Relaxed surfaces of Mo3Os (Pm-3n)

Miller indices refer to the conventional cell with roughly a = 5.0 Å. A slab's termination, or an adsorbate's site, needn't be the most stable one. Unless it was free, the lattice is the bulk crystal's, which may come from another functional.

A (100) slab (12 Mo and 4 Os atoms), relaxed in RPBE with the first 8 atoms held:
16
Lattice="5.0113 0 0 0 5.0113 0 0 0 23.3498" pbc="T T F"
Mo 0 2.506 9.796
Mo 1.253 0 11.049
Mo 3.759 0 11.049
Os 2.506 2.506 11.049
Mo 0 2.506 12.301
Os 0 0 13.554
Mo 2.506 1.253 13.554
Mo 2.506 3.759 13.554
Mo 0 2.506 7.447
Os 0 0 8.481
Mo 2.506 1.235 8.603
Mo 2.506 3.777 8.603
Mo 0 2.506 14.977
Mo 1.236 0 15.891
Mo 3.776 0 15.891
Os 2.506 2.506 15.896

A (100) slab (12 Mo and 4 Os atoms), relaxed in RPBE with the first 8 atoms held:
16
Lattice="5.0113 0 0 0 5.0113 0 0 0 23.3498" pbc="T T F"
Mo 0 2.506 6.197
Os 0 0 7.231
Mo 2.506 1.235 7.353
Mo 2.506 3.777 7.353
Mo 0 2.506 8.546
Mo 1.253 0 9.799
Mo 3.759 0 9.799
Os 2.506 2.506 9.799
Mo 0 2.506 11.155
Os 0 0 12.3
Mo 2.506 1.242 12.26
Mo 2.506 3.769 12.26
Mo 0 2.506 13.758
Mo 1.238 0 14.629
Mo 3.773 0 14.629
Os 2.506 2.506 14.616

A (100) slab (12 Mo and 4 Os atoms), relaxed in RPBE with the first 8 atoms held:
16
Lattice="5.0113 0 0 0 5.0113 0 0 0 23.3498" pbc="T T F"
Mo 1.236 0 6.209
Mo 3.776 0 6.209
Os 2.506 2.506 6.204
Mo 0 2.506 7.123
Os 0 0 8.546
Mo 2.506 1.253 8.546
Mo 2.506 3.759 8.546
Mo 0 2.506 9.799
Mo 1.253 0 11.047
Mo 3.758 0 11.047
Os 2.506 2.506 11.057
Mo 0 2.506 12.333
Mo 2.506 1.233 13.501
Mo 2.506 3.778 13.501
Os 0 0 13.627
Mo 0 2.506 14.673

A (100) slab with N added as an adsorbate (24 Mo, 1 N and 8 Os atoms), relaxed in RPBE with the first 16 atoms held:
33
Lattice="5.0113 5.0113 0 -5.0113 5.0113 0 0 0 23.3498" pbc="T T F"
Os -2.506 2.506 6.204
Os 2.506 2.506 6.204
Mo -3.776 5.011 6.209
Mo -1.236 5.011 6.209
Mo 1.236 5.011 6.209
Mo 3.776 5.011 6.209
Mo 0 2.506 7.123
Mo 0 7.517 7.123
Os 0 0 8.546
Mo -2.506 3.759 8.546
Mo 2.506 3.759 8.546
Os 0 5.011 8.546
Mo -2.506 6.264 8.546
Mo 2.506 6.264 8.546
Mo 0 2.506 9.799
Mo 0 7.517 9.799
Mo -3.755 4.992 11.022
Mo -1.257 4.991 11.022
Mo 1.256 5.031 11.023
Mo 3.755 5.031 11.022
Os -2.506 2.506 11.078
Os 2.506 2.505 11.06
Mo -0.015 2.505 12.366
Mo 0.015 7.516 12.367
Mo -2.507 6.189 13.449
Mo -2.505 3.742 13.51
Mo 2.506 3.83 13.451
Mo 2.507 6.278 13.504
Os -5.01 5.01 13.553
Os 0.002 5.013 13.556
Mo 0.512 2.506 14.75
Mo -0.512 7.511 14.749
N -2.506 7.515 15.128

A (100) slab with N added as an adsorbate (24 Mo, 1 N and 8 Os atoms), relaxed in RPBE with the first 16 atoms held:
33
Lattice="5.0113 5.0113 0 -5.0113 5.0113 0 0 0 23.3498" pbc="T T F"
Mo 0 2.506 6.197
Mo 0 7.517 6.197
Os 0 0 7.231
Os 0 5.011 7.231
Mo -2.506 3.777 7.353
Mo 2.506 3.777 7.353
Mo -2.506 6.246 7.353
Mo 2.506 6.246 7.353
Mo 0 2.506 8.546
Mo 0 7.517 8.546
Os -2.506 2.506 9.799
Os 2.506 2.506 9.799
Mo -3.759 5.011 9.799
Mo -1.253 5.011 9.799
Mo 1.253 5.011 9.799
Mo 3.759 5.011 9.799
Mo 0.032 2.512 11.141
Mo -0.032 7.524 11.141
Mo 2.506 3.761 12.245
Mo -2.506 6.249 12.244
Mo 2.506 6.259 12.227
Os -0.003 0.014 12.301
Mo -2.506 3.766 12.343
Os 0.003 5.025 12.301
Mo -0.113 2.508 13.707
Mo 0.113 7.52 13.707
Os -2.506 7.499 14.535
Mo 1.247 4.983 14.62
Mo 3.765 4.983 14.62
Mo -3.802 5.082 14.721
Mo -1.209 5.082 14.721
Os 2.506 7.459 14.842
N -2.506 3.998 15.905

A (100) slab (24 Mo and 8 Os atoms), relaxed in RPBE with the first 16 atoms held:
32
Lattice="5.0113 5.0113 0 -5.0113 5.0113 0 0 0 23.3498" pbc="T T F"
Os -2.506 2.506 6.204
Os 2.506 2.506 6.204
Mo -3.776 5.011 6.209
Mo -1.236 5.011 6.209
Mo 1.236 5.011 6.209
Mo 3.776 5.011 6.209
Mo 0 2.506 7.123
Mo 0 7.517 7.123
Os 0 0 8.546
Mo -2.506 3.759 8.546
Mo 2.506 3.759 8.546
Os 0 5.011 8.546
Mo -2.506 6.264 8.546
Mo 2.506 6.264 8.546
Mo 0 2.506 9.799
Mo 0 7.517 9.799
Mo -3.756 5.01 11.044
Mo -1.256 5.009 11.044
Mo 1.256 5.009 11.043
Mo 3.756 5.009 11.045
Os -2.506 7.515 11.061
Os 2.506 7.515 11.058
Mo 0 2.504 12.331
Mo 0.001 7.515 12.331
Mo -2.505 3.777 13.502
Mo 2.505 3.775 13.505
Mo -2.505 6.24 13.502
Mo 2.506 6.24 13.5
Os 0 0 13.619
Os 0 5.012 13.618
Mo 0.003 2.51 14.668
Mo -0.002 7.524 14.667

A (100) slab with O added as an adsorbate (24 Mo, 1 O and 8 Os atoms), relaxed in RPBE with the first 16 atoms held:
33
Lattice="5.0113 5.0113 0 -5.0113 5.0113 0 0 0 23.3498" pbc="T T F"
Mo 0 2.506 6.197
Mo 0 7.517 6.197
Os 0 0 7.231
Os 0 5.011 7.231
Mo -2.506 3.777 7.353
Mo 2.506 3.777 7.353
Mo -2.506 6.246 7.353
Mo 2.506 6.246 7.353
Mo 0 2.506 8.546
Mo 0 7.517 8.546
Os -2.506 2.506 9.799
Os 2.506 2.506 9.799
Mo -3.759 5.011 9.799
Mo -1.253 5.011 9.799
Mo 1.253 5.011 9.799
Mo 3.759 5.011 9.799
Mo 0 2.506 11.155
Mo 0 7.517 11.155
Os 0 0 12.303
Mo -2.495 3.774 12.262
Mo 2.494 3.774 12.262
Mo -2.494 6.249 12.26
Mo 2.494 6.249 12.26
Os 0 5.011 12.356
Mo 0.001 2.579 13.7
Mo 0.002 7.443 13.7
Os -2.505 2.504 14.575
Mo -3.764 5.011 14.582
Mo 3.765 5.01 14.583
Os -2.505 7.516 14.575
Mo -1.257 5.01 14.847
Mo 1.256 5.011 14.846
O 0.001 5.01 16.318

A (100) slab with O added as an adsorbate (24 Mo, 1 O and 8 Os atoms), relaxed in RPBE with the first 16 atoms held:
33
Lattice="5.0113 5.0113 0 -5.0113 5.0113 0 0 0 23.3498" pbc="T T F"
Mo 0 2.506 6.197
Mo 0 7.517 6.197
Os 0 0 7.231
Os 0 5.011 7.231
Mo -2.506 3.777 7.353
Mo 2.506 3.777 7.353
Mo -2.506 6.246 7.353
Mo 2.506 6.246 7.353
Mo 0 2.506 8.546
Mo 0 7.517 8.546
Os -2.506 2.506 9.799
Os 2.506 2.506 9.799
Mo -3.759 5.011 9.799
Mo -1.253 5.011 9.799
Mo 1.253 5.011 9.799
Mo 3.759 5.011 9.799
Mo 0.026 2.506 11.139
Mo -0.026 7.518 11.139
Mo 2.506 3.748 12.25
Mo 2.506 6.242 12.233
Mo -2.506 3.75 12.338
Os -5.001 5.009 12.288
Os -0.011 5.009 12.288
Mo -2.506 6.23 12.266
Mo -0.112 2.49 13.721
Mo 0.112 7.501 13.721
Os 2.506 2.554 14.552
Mo 1.238 5.019 14.605
Mo 3.773 5.019 14.605
Mo -3.793 5.083 14.699
Mo -1.219 5.083 14.699
Os 2.506 7.496 14.837
O -2.506 4.054 16.033

A (100) slab with O added as an adsorbate (24 Mo, 1 O and 8 Os atoms), relaxed in RPBE with the first 16 atoms held:
33
Lattice="5.0113 5.0113 0 -5.0113 5.0113 0 0 0 23.3498" pbc="T T F"
Os -2.506 2.506 6.204
Os 2.506 2.506 6.204
Mo -3.776 5.011 6.209
Mo -1.236 5.011 6.209
Mo 1.236 5.011 6.209
Mo 3.776 5.011 6.209
Mo 0 2.506 7.123
Mo 0 7.517 7.123
Os 0 0 8.546
Mo -2.506 3.759 8.546
Mo 2.506 3.759 8.546
Os 0 5.011 8.546
Mo -2.506 6.264 8.546
Mo 2.506 6.264 8.546
Mo 0 2.506 9.799
Mo 0 7.517 9.799
Mo -3.755 5.008 11.028
Mo -1.256 5.008 11.028
Mo 1.257 5.019 11.029
Mo 3.755 5.019 11.029
Os -2.506 2.509 11.072
Os 2.506 2.509 11.099
Mo -0.022 2.509 12.345
Mo 0.022 7.521 12.345
Mo -2.506 3.767 13.507
Mo 2.506 3.825 13.514
Mo -2.506 6.207 13.516
Mo 2.506 6.266 13.509
Os -0.001 0.008 13.55
Os 0.001 5.019 13.55
Mo 0.388 2.511 14.695
Mo -0.388 7.523 14.695
O 2.506 2.51 15.209

A (100) slab with O added as an adsorbate (24 Mo, 1 O and 8 Os atoms), relaxed in RPBE with the first 16 atoms held:
33
Lattice="5.0113 5.0113 0 -5.0113 5.0113 0 0 0 23.3498" pbc="T T F"
Os -2.506 2.506 6.204
Os 2.506 2.506 6.204
Mo -3.776 5.011 6.209
Mo -1.236 5.011 6.209
Mo 1.236 5.011 6.209
Mo 3.776 5.011 6.209
Mo 0 2.506 7.123
Mo 0 7.517 7.123
Os 0 0 8.546
Mo -2.506 3.759 8.546
Mo 2.506 3.759 8.546
Os 0 5.011 8.546
Mo -2.506 6.264 8.546
Mo 2.506 6.264 8.546
Mo 0 2.506 9.799
Mo 0 7.517 9.799
Mo -3.756 5.017 11.049
Mo -1.256 5.007 11.048
Mo 1.255 5.007 11.049
Mo 3.756 5.016 11.048
Os -2.489 7.518 11.047
Os 2.488 7.518 11.047
Mo 0 2.507 12.239
Mo 0 7.518 12.338
Mo -2.483 3.77 13.493
Mo 2.482 3.769 13.494
Mo -2.53 6.256 13.493
Mo 2.529 6.256 13.492
Os 0 0.017 13.6
Os 0 4.999 13.6
Mo 0 7.523 14.676
Mo -0.001 2.511 14.883
O -0.001 2.51 16.582
